Relaxed structures from a DFT study of Cl at the coincidence interface of Rh(111) with Ti-terminated TiN(111)

They can include metastable forms and reference structures, such as a clean host or a free molecule. Learned potentials proposed many of the starting structures, and made any amorphous part.

A periodic cell (ClN39Rh95Ti52), relaxed in r2SCAN with the first 42 atoms held:
187
Lattice="10.7495 0 0 -5.3747 9.3093 0 5.3747 -3.1031 22.6404" pbc="T T T"
N -0.007 6.211 18.443
N 8.236 -2.382 18.465
N 11.131 -1.672 18.489
N 14.062 -0.972 18.465
N 6.213 -0.243 18.474
N 9.096 0.505 18.489
N 11.999 1.18 18.489
N 4.157 1.887 18.52
N 7.029 2.67 18.52
N 9.928 3.368 18.465
N 2.043 4.051 18.474
N 4.915 4.766 18.52
N 7.847 5.515 18.474
Ti 10.742 0.004 19.644
Ti 12.8 -2.107 19.669
Ti 4.987 -1.451 19.657
Ti 7.885 -0.723 19.669
Ti 2.906 0.68 19.663
Ti 5.868 1.402 19.665
Ti 8.7 2.19 19.663
Ti 11.541 2.843 19.669
Ti 3.639 3.527 19.665
Ti 6.594 4.395 19.665
Ti 9.505 5.058 19.657
Ti 1.61 5.716 19.657
Ti 4.495 6.453 19.663
Rh 3.951 -0.752 21.787
Rh 6.628 -0.761 21.791
Rh 9.431 -0.79 21.755
Rh 12.085 -0.733 21.755
Rh 8.003 1.464 21.804
Rh 10.709 1.537 21.755
Rh 2.626 1.647 21.804
Rh 9.418 3.81 21.787
Rh 1.387 3.95 21.791
Rh 8.087 6.134 21.791
Rh -0.007 6.211 21.763
Rh 5.473 6.212 21.804
Rh 2.733 6.264 21.787
Rh 5.28 1.582 21.918
Rh 6.732 3.795 21.918
Rh 4.089 3.946 21.918
Rh 8.043 1.547 1.404
Rh -0.048 1.555 1.418
Rh 2.645 1.57 1.407
Rh 5.37 1.565 1.404
Rh -1.409 3.888 1.441
Rh 1.281 3.869 1.437
Rh 3.999 3.875 1.404
Rh 6.686 3.908 1.403
Rh 2.69 6.186 1.444
Rh 5.366 6.235 1.407
Rh -2.71 6.266 1.436
Rh 1.359 8.525 1.435
Rh 4.03 8.532 1.419
Rh -4.053 8.574 1.417
Rh -1.351 8.585 1.442
Rh -0.022 6.219 1.479
Rh 1.303 0.805 3.604
Rh 3.998 0.808 3.609
Rh 6.691 0.792 3.608
Rh 9.369 0.791 3.606
Rh -0.05 3.117 3.617
Rh 2.65 3.121 3.608
Rh 5.341 3.124 3.603
Rh 8.016 3.121 3.61
Rh 1.311 5.437 3.624
Rh 4.006 5.44 3.609
Rh -1.389 5.452 3.623
Rh 6.684 5.455 3.606
Rh -2.722 7.794 3.612
Rh -0.028 7.782 3.62
Rh 2.666 7.764 3.612
Rh 5.347 7.778 3.606
Rh 2.652 0.033 5.787
Rh 5.348 0.035 5.786
Rh 8.027 0.031 5.784
Rh 10.704 0.027 5.798
Rh 1.296 2.339 5.807
Rh 3.992 2.345 5.795
Rh 6.679 2.357 5.796
Rh 9.359 2.355 5.807
Rh -0.053 4.67 5.794
Rh 2.639 4.659 5.797
Rh 5.323 4.67 5.789
Rh 8.004 4.69 5.797
Rh -1.394 7.019 5.789
Rh 1.306 7.002 5.786
Rh 3.985 7.003 5.796
Rh 6.66 7.016 5.791
Rh -0.067 6.235 7.934
Rh 9.351 -0.757 7.985
Rh 4.019 -0.715 7.964
Rh 6.71 -0.743 7.958
Rh 12.05 -0.72 7.955
Rh 2.655 1.576 8.004
Rh 5.351 1.596 7.988
Rh 8.003 1.596 8.001
Rh 10.668 1.565 8.019
Rh 1.271 3.874 7.975
Rh 3.98 3.882 7.987
Rh 6.642 3.925 7.985
Rh 9.31 3.936 7.983
Rh 2.636 6.196 7.976
Rh 5.29 6.216 7.973
Rh 7.963 6.277 7.97
Rh 1.186 5.409 10.149
Rh 0.017 7.782 10.12
Rh -1.439 5.554 10.161
Rh 2.658 7.688 10.221
Rh 2.767 -1.395 10.268
Rh 4.07 0.827 10.252
Rh 6.742 0.774 10.257
Rh 9.338 0.803 10.293
Rh 1.262 0.883 10.302
Rh -0.172 3.143 10.269
Rh 2.561 3.072 10.286
Rh 5.322 3.136 10.298
Rh 7.961 3.223 10.278
Rh 3.836 5.339 10.259
Rh 6.593 5.5 10.261
Cl 5.766 7.709 10.702
Ti 4.899 -1.404 12.401
Ti 7.844 -0.669 12.384
Ti 2.864 0.72 12.403
Ti 5.756 1.458 12.402
Ti 8.682 2.123 12.395
Ti 0.871 2.863 12.399
Ti 3.758 3.585 12.405
Ti 6.618 4.24 12.422
Ti 9.54 4.913 12.397
Ti 1.743 5.777 12.388
Ti 4.55 6.414 12.403
Ti 10.724 0.062 12.451
Ti 7.483 7.084 12.46
N 9.504 -1.188 13.544
N 1.222 7.42 13.535
N 12.396 -0.512 13.557
N 4.534 0.243 13.581
N 7.427 0.976 13.592
N 10.355 1.691 13.576
N 2.505 2.383 13.597
N 5.377 3.101 13.622
N 8.277 3.799 13.596
N 0.46 4.545 13.551
N 3.326 5.249 13.593
N 6.194 5.946 13.594
N -1.634 6.639 13.557
Ti 0.002 6.203 14.748
Ti 11.151 -1.677 14.788
Ti 3.302 -0.963 14.783
Ti 6.196 -0.232 14.77
Ti 9.092 0.486 14.789
Ti 12.004 1.182 14.798
Ti 4.143 1.902 14.788
Ti 7.032 2.631 14.795
Ti 9.938 3.328 14.783
Ti 2.085 4.059 14.776
Ti 4.963 4.774 14.79
Ti 7.858 5.472 14.785
Ti 2.893 6.942 14.77
N 12.807 -2.156 16.027
N 4.96 -1.434 16.016
N 7.849 -0.706 16.023
N 10.746 0 16.029
N 2.898 0.707 16.036
N 5.789 1.435 16.046
N 8.688 2.156 16.037
N 11.589 2.865 16.027
N 3.723 3.578 16.047
N 6.61 4.296 16.05
N 9.514 5.012 16.02
N 1.656 5.734 16.014
N 4.535 6.447 16.032
Ti 6.607 -1.901 17.272
Ti 9.494 -1.184 17.267
Ti 12.397 -0.489 17.27
Ti 4.55 0.234 17.286
Ti 7.449 0.966 17.282
Ti 10.342 1.68 17.269
Ti 2.477 2.374 17.285
Ti 5.37 3.106 17.318
Ti 8.267 3.835 17.289
Ti 0.417 4.542 17.276
Ti 3.293 5.252 17.288
Ti 6.184 5.975 17.288
Ti 9.09 6.679 17.276

A periodic cell (ClN39Rh95Ti52), relaxed in r2SCAN with the first 42 atoms held:
187
Lattice="10.7495 0 0 -5.3747 9.3093 0 5.3747 -3.1031 22.6404" pbc="T T T"
N -0.007 6.211 18.443
N 8.236 -2.382 18.465
N 11.131 -1.672 18.489
N 14.062 -0.972 18.465
N 6.213 -0.243 18.474
N 9.096 0.505 18.489
N 11.999 1.18 18.489
N 4.157 1.887 18.52
N 7.029 2.67 18.52
N 9.928 3.368 18.465
N 2.043 4.051 18.474
N 4.915 4.766 18.52
N 7.847 5.515 18.474
Ti 10.742 0.004 19.644
Ti 12.8 -2.107 19.669
Ti 4.987 -1.451 19.657
Ti 7.885 -0.723 19.669
Ti 2.906 0.68 19.663
Ti 5.868 1.402 19.665
Ti 8.7 2.19 19.663
Ti 11.541 2.843 19.669
Ti 3.639 3.527 19.665
Ti 6.594 4.395 19.665
Ti 9.505 5.058 19.657
Ti 1.61 5.716 19.657
Ti 4.495 6.453 19.663
Rh 3.951 -0.752 21.787
Rh 6.628 -0.761 21.791
Rh 9.431 -0.79 21.755
Rh 12.085 -0.733 21.755
Rh 8.003 1.464 21.804
Rh 10.709 1.537 21.755
Rh 2.626 1.647 21.804
Rh 9.418 3.81 21.787
Rh 1.387 3.95 21.791
Rh 8.087 6.134 21.791
Rh -0.007 6.211 21.763
Rh 5.473 6.212 21.804
Rh 2.733 6.264 21.787
Rh 5.28 1.582 21.918
Rh 6.732 3.795 21.918
Rh 4.089 3.946 21.918
Rh -0.032 1.544 1.418
Rh 8.06 1.537 1.404
Rh 2.66 1.562 1.406
Rh 5.386 1.557 1.405
Rh -1.393 3.878 1.444
Rh 1.297 3.86 1.438
Rh 4.014 3.867 1.406
Rh 6.701 3.899 1.404
Rh 2.705 6.178 1.446
Rh 5.381 6.225 1.406
Rh -2.695 6.256 1.437
Rh 1.376 8.516 1.438
Rh 4.047 8.522 1.417
Rh -4.036 8.566 1.419
Rh -1.336 8.578 1.444
Rh -0.007 6.211 1.477
Rh 1.331 0.789 3.603
Rh 4.028 0.797 3.612
Rh 6.712 0.78 3.611
Rh 9.393 0.773 3.602
Rh -0.026 3.098 3.62
Rh 2.679 3.106 3.612
Rh 5.366 3.108 3.603
Rh 8.037 3.103 3.613
Rh -1.366 5.436 3.613
Rh 1.342 5.423 3.613
Rh 4.036 5.423 3.614
Rh 6.709 5.437 3.611
Rh -2.695 7.783 3.619
Rh 0.001 7.774 3.612
Rh 2.697 7.753 3.619
Rh 5.376 7.763 3.603
Rh 2.67 0.015 5.799
Rh 5.382 0.019 5.808
Rh 8.075 0.016 5.8
Rh 10.741 0.005 5.805
Rh 1.333 2.308 5.801
Rh 4.029 2.325 5.805
Rh 6.711 2.342 5.804
Rh 9.392 2.321 5.798
Rh -0.014 4.598 5.764
Rh 2.682 4.638 5.807
Rh 5.357 4.657 5.804
Rh 8.032 4.667 5.808
Rh -1.404 7.024 5.763
Rh 1.391 7.013 5.764
Rh 4.034 6.99 5.799
Rh 6.688 6.999 5.799
Cl -0.007 6.209 7.572
Rh 9.41 -0.786 8.01
Rh 12.09 -0.751 8.01
Rh 4.031 -0.689 7.99
Rh 6.777 -0.69 7.993
Rh 2.703 1.546 8.014
Rh 5.394 1.579 8.01
Rh 8.05 1.582 8.014
Rh 10.72 1.551 8.01
Rh 1.371 3.786 7.994
Rh 4.028 3.849 8.01
Rh 9.321 3.849 7.992
Rh 6.677 3.898 8.009
Rh 2.746 6.162 7.991
Rh 5.345 6.195 8.014
Rh 7.951 6.23 7.994
Rh 1.256 5.398 10.149
Rh 0.063 7.713 10.147
Rh -0.1 3.124 10.247
Rh -1.347 5.523 10.151
Rh 2.712 7.677 10.246
Rh -2.638 7.835 10.247
Rh 9.401 0.746 10.309
Rh 1.304 0.798 10.307
Rh 4.104 0.772 10.28
Rh 6.785 0.772 10.293
Rh 2.636 3.048 10.293
Rh 5.367 3.108 10.311
Rh 8.02 3.183 10.281
Rh 3.976 5.37 10.281
Rh 6.678 5.505 10.293
Rh 5.395 7.785 10.308
Ti 4.878 -1.378 12.377
Ti 7.83 -0.674 12.4
Ti 10.74 0.002 12.415
Ti 2.849 0.736 12.393
Ti 5.748 1.46 12.414
Ti 8.679 2.112 12.393
Ti 0.86 2.863 12.4
Ti 3.751 3.602 12.413
Ti 6.605 4.261 12.414
Ti 9.498 4.926 12.379
Ti 1.727 5.775 12.379
Ti 4.573 6.471 12.396
Ti 7.41 7.131 12.4
N 0.437 4.55 13.533
N -1.667 6.656 13.532
N 1.208 7.424 13.532
N 9.485 -1.173 13.571
N 12.389 -0.495 13.57
N 4.521 0.253 13.59
N 7.422 0.979 13.6
N 10.351 1.68 13.571
N 2.497 2.391 13.599
N 5.367 3.107 13.626
N 8.263 3.802 13.591
N 3.318 5.267 13.591
N 6.183 5.951 13.6
Ti -0.009 6.21 14.731
Ti 11.145 -1.673 14.793
Ti 3.291 -0.96 14.774
Ti 6.187 -0.229 14.774
Ti 9.09 0.494 14.793
Ti 11.992 1.19 14.793
Ti 4.131 1.908 14.791
Ti 7.023 2.637 14.792
Ti 9.926 3.343 14.776
Ti 2.067 4.065 14.773
Ti 4.946 4.776 14.792
Ti 7.846 5.485 14.775
Ti 2.883 6.939 14.775
N 12.803 -2.153 16.025
N 4.952 -1.432 16.012
N 7.843 -0.703 16.025
N 10.742 0.004 16.031
N 2.891 0.709 16.036
N 5.783 1.438 16.048
N 8.682 2.161 16.036
N 11.579 2.868 16.025
N 3.713 3.582 16.048
N 6.605 4.302 16.048
N 9.506 5.017 16.012
N 1.643 5.737 16.012
N 4.529 6.451 16.036
Ti 6.601 -1.9 17.272
Ti 9.491 -1.182 17.268
Ti 12.396 -0.487 17.268
Ti 4.547 0.235 17.288
Ti 7.445 0.969 17.285
Ti 10.34 1.682 17.268
Ti 2.476 2.378 17.285
Ti 5.368 3.108 17.317
Ti 8.265 3.834 17.287
Ti 0.414 4.543 17.272
Ti 3.29 5.253 17.288
Ti 6.182 5.975 17.285
Ti 9.088 6.679 17.271

A periodic cell (ClN39Rh96Ti52), relaxed in r2SCAN with the first 42 atoms held:
188
Lattice="10.7495 0 0 -5.3747 9.3093 0 5.3747 -3.1031 22.6404" pbc="T T T"
N -0.007 6.211 18.443
N 8.236 -2.382 18.465
N 11.131 -1.672 18.489
N 14.062 -0.972 18.465
N 6.213 -0.243 18.474
N 9.096 0.505 18.489
N 11.999 1.18 18.489
N 4.157 1.887 18.52
N 7.029 2.67 18.52
N 9.928 3.368 18.465
N 2.043 4.051 18.474
N 4.915 4.766 18.52
N 7.847 5.515 18.474
Ti 10.742 0.004 19.644
Ti 12.8 -2.107 19.669
Ti 4.987 -1.451 19.657
Ti 7.885 -0.723 19.669
Ti 2.906 0.68 19.663
Ti 5.868 1.402 19.665
Ti 8.7 2.19 19.663
Ti 11.541 2.843 19.669
Ti 3.639 3.527 19.665
Ti 6.594 4.395 19.665
Ti 9.505 5.058 19.657
Ti 1.61 5.716 19.657
Ti 4.495 6.453 19.663
Rh 3.951 -0.752 21.787
Rh 6.628 -0.761 21.791
Rh 9.431 -0.79 21.755
Rh 12.085 -0.733 21.755
Rh 8.003 1.464 21.804
Rh 10.709 1.537 21.755
Rh 2.626 1.647 21.804
Rh 9.418 3.81 21.787
Rh 1.387 3.95 21.791
Rh 8.087 6.134 21.791
Rh -0.007 6.211 21.763
Rh 5.473 6.212 21.804
Rh 2.733 6.264 21.787
Rh 5.28 1.582 21.918
Rh 6.732 3.795 21.918
Rh 4.089 3.946 21.918
Rh -0.033 1.546 1.392
Rh 8.06 1.538 1.389
Rh 2.662 1.563 1.389
Rh 5.387 1.558 1.392
Rh -1.395 3.878 1.428
Rh 1.297 3.861 1.423
Rh 4.015 3.868 1.393
Rh 6.702 3.9 1.393
Rh 2.708 6.177 1.429
Rh 5.383 6.225 1.389
Rh -2.696 6.257 1.423
Rh 1.378 8.517 1.423
Rh 4.048 8.521 1.393
Rh -4.034 8.568 1.393
Rh -1.334 8.58 1.428
Rh -0.007 6.212 1.467
Rh 1.327 0.786 3.567
Rh 4.025 0.801 3.588
Rh 6.715 0.782 3.586
Rh 9.399 0.772 3.566
Rh -0.026 3.095 3.584
Rh 2.678 3.104 3.586
Rh 5.367 3.109 3.586
Rh 8.037 3.099 3.589
Rh -1.365 5.438 3.596
Rh 1.34 5.424 3.597
Rh 4.04 5.426 3.589
Rh 6.706 5.441 3.586
Rh -2.698 7.786 3.585
Rh 0.001 7.774 3.596
Rh 2.701 7.755 3.584
Rh 5.375 7.771 3.566
Rh -0.016 4.643 5.738
Rh -1.365 7.003 5.737
Rh 1.355 6.992 5.737
Rh 2.67 0.018 5.759
Rh 5.381 0.025 5.754
Rh 8.077 0.016 5.753
Rh 10.742 0.007 5.771
Rh 1.332 2.309 5.753
Rh 4.027 2.33 5.784
Rh 6.71 2.339 5.784
Rh 9.391 2.32 5.759
Rh 2.687 4.639 5.753
Rh 5.36 4.658 5.783
Rh 8.03 4.665 5.754
Rh 4.038 6.989 5.759
Rh 6.69 7.003 5.753
Rh -0.008 6.213 7.836
Rh 4.016 -0.73 7.88
Rh 6.771 -0.743 7.886
Rh 1.327 3.818 7.887
Rh 9.365 3.86 7.88
Rh 2.715 6.199 7.878
Rh 7.998 6.253 7.887
Rh 9.412 -0.777 7.978
Rh 12.085 -0.752 7.978
Rh 10.725 1.549 7.979
Rh 2.69 1.553 7.981
Rh 5.386 1.573 7.976
Rh 8.05 1.572 7.982
Rh 4.024 3.86 7.975
Rh 6.686 3.897 7.976
Rh 5.355 6.204 7.981
Rh 1.452 5.319 9.905
Rh -1.512 5.398 9.905
Rh 0.037 7.925 9.906
Rh 9.395 0.746 10.297
Rh 1.305 0.806 10.3
Rh 4.084 0.795 10.278
Rh 6.784 0.783 10.281
Rh 2.645 3.047 10.279
Rh -0.105 3.11 10.254
Rh 5.369 3.111 10.295
Rh 8.015 3.158 10.279
Rh 4.004 5.379 10.277
Rh 6.674 5.502 10.281
Rh 2.73 7.68 10.253
Rh 5.401 7.782 10.299
Rh -2.647 7.851 10.256
Cl -0.007 6.212 11.235
Ti 7.84 -0.673 12.404
Ti 10.741 0.002 12.416
Ti 2.842 0.74 12.404
Ti 5.757 1.467 12.415
Ti 8.679 2.104 12.403
Ti 0.854 2.854 12.404
Ti 3.752 3.591 12.413
Ti 6.595 4.264 12.414
Ti 4.58 6.476 12.405
Ti 7.405 7.14 12.405
Ti 4.871 -1.296 12.498
Ti 9.429 4.877 12.496
Ti 1.803 5.738 12.499
N 9.492 -1.173 13.582
N 12.386 -0.489 13.581
N 4.516 0.3 13.633
N 7.422 0.977 13.612
N 10.348 1.675 13.581
N 2.496 2.393 13.611
N 5.367 3.107 13.637
N 8.224 3.774 13.634
N 0.43 4.538 13.589
N 3.361 5.248 13.634
N 6.184 5.952 13.613
N -1.674 6.669 13.589
N 1.223 7.425 13.589
Ti 11.146 -1.668 14.802
Ti 3.28 -0.949 14.8
Ti 6.197 -0.221 14.805
Ti 9.092 0.492 14.802
Ti 11.988 1.189 14.802
Ti 4.13 1.911 14.81
Ti 7.022 2.635 14.81
Ti 9.922 3.33 14.8
Ti 2.07 4.052 14.805
Ti 4.95 4.777 14.809
Ti 7.834 5.489 14.805
Ti -0.009 6.211 14.793
Ti 2.898 6.942 14.801
N 12.801 -2.15 16.037
N 4.951 -1.426 16.032
N 7.847 -0.702 16.037
N 10.742 0.004 16.038
N 2.886 0.715 16.05
N 11.578 2.865 16.037
N 9.502 5.013 16.031
N 1.65 5.735 16.031
N 5.781 1.439 16.063
N 8.68 2.155 16.05
N 3.715 3.583 16.063
N 6.606 4.3 16.063
N 4.535 6.452 16.05
Ti 6.604 -1.899 17.284
Ti 9.493 -1.181 17.274
Ti 12.393 -0.486 17.274
Ti 4.547 0.235 17.296
Ti 7.446 0.97 17.295
Ti 10.34 1.68 17.274
Ti 2.477 2.377 17.295
Ti 5.368 3.108 17.324
Ti 8.266 3.834 17.295
Ti 0.414 4.54 17.284
Ti 3.289 5.254 17.296
Ti 6.181 5.976 17.294
Ti 9.085 6.681 17.284

A periodic cell (ClN39Rh95Ti52), relaxed in r2SCAN with the first 42 atoms held:
187
Lattice="10.7495 0 0 -5.3747 9.3093 0 5.3747 -3.1031 22.6404" pbc="T T T"
N -0.007 6.211 18.443
N 8.236 -2.382 18.465
N 11.131 -1.672 18.489
N 14.062 -0.972 18.465
N 6.213 -0.243 18.474
N 9.096 0.505 18.489
N 11.999 1.18 18.489
N 4.157 1.887 18.52
N 7.029 2.67 18.52
N 9.928 3.368 18.465
N 2.043 4.051 18.474
N 4.915 4.766 18.52
N 7.847 5.515 18.474
Ti 10.742 0.004 19.644
Ti 12.8 -2.107 19.669
Ti 4.987 -1.451 19.657
Ti 7.885 -0.723 19.669
Ti 2.906 0.68 19.663
Ti 5.868 1.402 19.665
Ti 8.7 2.19 19.663
Ti 11.541 2.843 19.669
Ti 3.639 3.527 19.665
Ti 6.594 4.395 19.665
Ti 9.505 5.058 19.657
Ti 1.61 5.716 19.657
Ti 4.495 6.453 19.663
Rh 3.951 -0.752 21.787
Rh 6.628 -0.761 21.791
Rh 9.431 -0.79 21.755
Rh 12.085 -0.733 21.755
Rh 8.003 1.464 21.804
Rh 10.709 1.537 21.755
Rh 2.626 1.647 21.804
Rh 9.418 3.81 21.787
Rh 1.387 3.95 21.791
Rh 8.087 6.134 21.791
Rh -0.007 6.211 21.763
Rh 5.473 6.212 21.804
Rh 2.733 6.264 21.787
Rh 5.28 1.582 21.918
Rh 6.732 3.795 21.918
Rh 4.089 3.946 21.918
Rh 8.064 1.544 1.407
Rh -0.027 1.551 1.421
Rh 2.663 1.567 1.408
Rh 5.39 1.563 1.404
Rh -1.389 3.885 1.444
Rh 1.299 3.868 1.435
Rh 4.018 3.874 1.405
Rh 6.705 3.907 1.403
Rh 2.708 6.184 1.444
Rh 5.386 6.234 1.407
Rh -2.693 6.264 1.437
Rh 1.381 8.522 1.435
Rh 4.051 8.53 1.42
Rh -4.034 8.573 1.42
Rh -1.333 8.583 1.444
Rh -0.004 6.218 1.477
Rh 1.339 0.805 3.613
Rh 4.034 0.808 3.609
Rh 6.719 0.791 3.608
Rh 9.398 0.788 3.608
Rh -0.02 3.115 3.615
Rh 2.684 3.118 3.607
Rh 5.372 3.118 3.604
Rh 8.044 3.115 3.612
Rh -1.358 5.45 3.62
Rh 1.344 5.436 3.62
Rh 4.039 5.434 3.611
Rh 6.714 5.449 3.606
Rh -2.684 7.792 3.621
Rh 0.007 7.784 3.617
Rh 2.698 7.764 3.612
Rh 5.378 7.774 3.616
Rh 2.687 0.025 5.797
Rh 5.391 0.029 5.796
Rh 8.078 0.027 5.797
Rh 10.752 0.023 5.799
Rh 1.339 2.339 5.806
Rh 4.034 2.341 5.804
Rh 6.721 2.353 5.802
Rh 9.403 2.352 5.806
Rh -0.008 4.671 5.785
Rh 2.687 4.661 5.795
Rh 5.367 4.673 5.801
Rh 8.045 4.684 5.796
Rh -1.352 7.017 5.781
Rh 1.358 7.001 5.782
Rh 4.038 7 5.791
Rh 6.706 7.013 5.794
Rh 1.336 3.871 7.948
Rh -0.017 6.26 7.898
Rh 6.77 -0.759 7.972
Rh 9.419 -0.771 8.002
Rh 4.065 -0.73 7.974
Rh 12.1 -0.741 8.005
Rh 2.703 1.561 7.996
Rh 5.396 1.587 7.988
Rh 8.057 1.597 8.004
Rh 10.732 1.562 7.997
Rh 4.015 3.886 8.007
Rh 6.695 3.915 7.99
Rh 9.371 3.931 7.981
Rh 2.704 6.202 7.963
Rh 5.361 6.213 8.004
Rh 8.029 6.264 7.959
Rh 0.096 7.812 10.145
Rh -1.401 5.574 10.164
Rh 2.754 7.706 10.216
Rh 9.401 0.74 10.297
Rh 1.306 0.805 10.304
Rh 4.112 0.787 10.27
Rh 6.796 0.786 10.261
Rh 2.669 3.042 10.27
Rh 10.601 3.033 10.286
Rh 5.37 3.125 10.296
Rh 8.006 3.197 10.278
Cl 0.898 5.119 10.323
Rh 4 5.399 10.256
Rh 6.704 5.523 10.268
Rh 5.408 7.788 10.303
Rh -2.642 7.885 10.255
Ti 4.868 -1.408 12.407
Ti 7.82 -0.68 12.387
Ti 10.742 -0.006 12.417
Ti 2.852 0.722 12.396
Ti 5.747 1.456 12.405
Ti 8.676 2.109 12.39
Ti 0.866 2.83 12.429
Ti 3.751 3.605 12.408
Ti 6.597 4.26 12.405
Ti 9.478 4.915 12.434
Ti 1.755 5.813 12.357
Ti 4.564 6.478 12.391
Ti 7.41 7.123 12.396
N 0.44 4.542 13.514
N 1.21 7.415 13.539
N 9.481 -1.172 13.568
N 12.389 -0.503 13.572
N 4.523 0.243 13.585
N 7.417 0.974 13.592
N 10.348 1.67 13.577
N 2.503 2.384 13.602
N 5.364 3.104 13.62
N 8.25 3.792 13.597
N 3.308 5.269 13.58
N 6.177 5.948 13.595
N -1.673 6.642 13.553
Ti -0.001 6.195 14.738
Ti 11.144 -1.677 14.793
Ti 3.291 -0.97 14.779
Ti 6.189 -0.237 14.769
Ti 9.086 0.492 14.791
Ti 11.994 1.181 14.8
Ti 4.131 1.903 14.788
Ti 7.019 2.635 14.79
Ti 9.926 3.337 14.78
Ti 2.058 4.067 14.765
Ti 4.941 4.774 14.791
Ti 7.838 5.481 14.781
Ti 2.883 6.942 14.775
N 12.8 -2.155 16.028
N 4.952 -1.436 16.013
N 7.842 -0.705 16.025
N 10.74 0.001 16.031
N 2.892 0.706 16.037
N 5.782 1.433 16.045
N 8.68 2.159 16.036
N 11.581 2.866 16.025
N 3.712 3.579 16.045
N 6.598 4.299 16.047
N 9.505 5.014 16.015
N 1.644 5.734 16.009
N 4.526 6.449 16.035
Ti 6.6 -1.9 17.272
Ti 9.492 -1.182 17.268
Ti 12.395 -0.488 17.269
Ti 4.547 0.235 17.288
Ti 7.445 0.968 17.286
Ti 10.34 1.68 17.269
Ti 2.477 2.378 17.285
Ti 5.368 3.107 17.319
Ti 8.264 3.832 17.288
Ti 0.414 4.54 17.275
Ti 3.289 5.252 17.286
Ti 6.179 5.975 17.285
Ti 9.086 6.677 17.274
